Relaxed structures: Pnma LaAsTe(100) on I-42d CuGaSe2(110)

3 cells of LaAsTe(100) on 3 of CuGaSe2(110), with [011] along [001]; the film is strained by +4.5% and −3.6% in the plane and +0.0% along its normal. The learned potential PET-MAD placed the film on the substrate, for up to three pairs of terminations. DFT then relaxed up to 6 Å on each side of the interface, with the rest of the substrate held and the rest of the film rigid, and the same atoms of each slab alone.

The strained slab of Pnma LaAsTe(100) alone (36 As, 36 La and 36 Te atoms), relaxed in r2SCAN+rVV10:
108
Lattice="-8.9742 6.4309 0 -2.4254 -12.8617 0 0 0 38.4" pbc="T T F"
La -3.77 -2.395 7.522
La -2.919 1.843 7.62
La -4.099 -6.623 8.01
Te -6.735 -8.432 8.485
As -2.011 -4.514 8.544
Te -6.06 -4.254 8.521
Te -5.338 0.127 8.494
As -1.334 -0.692 8.739
As -2.932 -9.526 8.928
Te -9.395 -5.848 10.09
As -2.498 -2.629 10.059
As -4.148 -11.454 10.194
Te -8.564 -1.352 10.193
Te -7.749 2.867 10.299
As -3.407 -7.692 10.619
La -5.62 -2.109 11.134
La -4.823 2.146 11.106
La -6.524 -6.353 11.152
La -1.066 -5.359 11.537
La -10.53 -3.374 11.639
La -9.153 5.363 11.625
Te -4.911 -8.873 12.467
As -8.681 -8.285 12.574
Te -4.083 -4.662 12.567
Te -3.284 -0.338 12.584
As -7.057 0.402 12.581
As -7.738 -3.889 12.735
Te -2.272 -11.776 14.045
Te -1.464 -7.489 14.045
As -7.46 -6.145 14.012
Te -0.655 -3.202 14.045
As -6.651 -1.858 14.012
As -5.843 2.429 14.012
La -4.482 -6.808 15.092
La -3.673 -2.521 15.092
La -2.865 1.766 15.092
La -8.966 -3.59 15.521
La -8.158 0.697 15.521
La -7.349 4.985 15.521
As -2.972 -9.366 16.6
Te -6.758 -8.562 16.57
As -2.164 -5.079 16.6
Te -5.95 -4.275 16.57
As -1.355 -0.791 16.6
Te -5.141 0.012 16.57
As -4.113 -11.368 17.96
As -3.305 -7.08 17.96
Te -9.304 -5.737 17.992
As -2.496 -2.793 17.96
Te -8.495 -1.45 17.992
Te -7.687 2.838 17.992
La -6.285 -6.421 19.041
La -5.476 -2.134 19.041
La -4.668 2.153 19.041
La -10.773 -3.207 19.469
La -9.964 1.08 19.469
La -9.156 5.367 19.469
Te -4.816 -8.951 20.518
As -8.601 -8.153 20.547
Te -4.007 -4.664 20.518
As -7.793 -3.866 20.547
Te -3.199 -0.376 20.518
As -6.984 0.421 20.547
Te -2.272 -11.776 21.941
Te -1.464 -7.489 21.941
As -7.46 -6.145 21.908
Te -0.655 -3.202 21.941
As -6.651 -1.858 21.908
As -5.843 2.429 21.908
La -4.482 -6.808 22.989
La -3.673 -2.521 22.989
La -2.865 1.766 22.989
La -8.966 -3.59 23.417
La -8.158 0.697 23.417
La -7.349 4.985 23.417
As -2.972 -9.366 24.496
Te -6.758 -8.562 24.466
As -2.164 -5.079 24.496
Te -5.95 -4.275 24.466
As -1.355 -0.791 24.496
Te -5.141 0.012 24.466
As -4.144 -11.366 25.829
As -3.335 -7.079 25.829
As -2.527 -2.792 25.829
Te -9.371 -5.727 25.937
Te -8.563 -1.44 25.937
Te -7.755 2.847 25.937
La -6.258 -6.437 26.933
La -5.45 -2.15 26.933
La -4.641 2.138 26.933
La -1.957 -9.623 27.351
La -1.148 -5.335 27.351
La -0.34 -1.048 27.351
Te -4.876 -8.937 28.318
Te -4.067 -4.649 28.318
Te -3.259 -0.362 28.318
As -8.626 -8.13 28.359
As -7.817 -3.843 28.359
As -7.009 0.444 28.359
As -7.503 -6.094 29.737
As -6.695 -1.807 29.737
As -5.886 2.481 29.737
Te -2.45 -11.764 30.046
Te -1.642 -7.477 30.046
Te -0.834 -3.19 30.046
La -8.992 -3.583 30.87
La -8.183 0.704 30.87
La -7.375 4.992 30.87
